AsSO3F (P21/m)

This crystal was modelled from BiSO3F (P21/m; itself a constructed crystal) by replacing Bi by As.

The geometry is from PBEsol (our DFT code, 420 eV cutoff) under symmetry constraints. Single-point runs followed with G0W0@HSE06 (VASP). Values from r2SCAN (VASP) follow a separate relaxation.

Computing times, on virtual CPUs of a shared AMD EPYC server
Method | k-points | One run
PBEsol (our DFT code) | 6×4×4 | 43 s on 1 CPU
r2SCAN (VASP) | 6×4×4 | not given
HSE06 (our DFT code) | 4×3×3 | 59 s on 1 CPU
G0W0@HSE06 (VASP) | 3×2×2 | not given
evGW@r2SCAN (VASP) | 3×2×2 | not given
One run is the wall time to compute the 12-atom cell from scratch, at fixed geometry with those k-points, plus any analysis of its bands, orbitals and charges, which differs between methods. Semilocal runs correct the energies, forces and stresses of HSE06 (our DFT code) for a coarse k-mesh, and a single run's time leaves them out.

A machine-learned potential finds that this structure, once disturbed, distorts and gains at least 12 meV per atom. The G0W0@HSE06 k-mesh misses a band edge, which was reached by a step of 0.43 eV along the PBEsol bands. The formation energy's elemental references include the S8 molecule.

Monoclinic, P21/m (No. 11), with a = 4.628 Å, b = 6.553 Å, c = 6.589 Å, β = 92.9°
O 2e (0.128, 3/4, 0.518), 4f (0.039, 0.071, 0.794)
F 2e (0.302, 1/4, 0.220)
S 2e (0.130, 1/4, 0.663)
As 2e (0.921, 1/4, 0.209)

At 0 K, PBEsol finds it unstable, with imaginary vibration at the zone centre (down to 101i cm⁻¹).

Band gap (eV): PBEsol gives 3.76, G0W0@HSE06 gives 6.84, r2SCAN gives 4.37
Formation energy (eV/atom): PBEsol gives −1.323, r2SCAN gives −1.361
Volume per atom (Å³): PBEsol gives 16.63, r2SCAN gives 15.90
Harmonic-mean electron mass (m_e): PBEsol gives 1.041

In PBEsol the gap is indirect; the valence edge is mainly O p; the conduction edge is mainly As p. evGW@r2SCAN tends to overestimate gaps. The self-consistent evGW@r2SCAN in the program VASP gives a band gap of 7.17 eV. Local-orbital LDA in the program CP2K disagrees on the volume per atom, giving 14.64 Å³. Local-orbital LDA in the program SIESTA has no result, as it relaxes the crystal to another structure. The machine-learned potential SevenNet-l3i5 has no result, as it relaxes the crystal to another structure.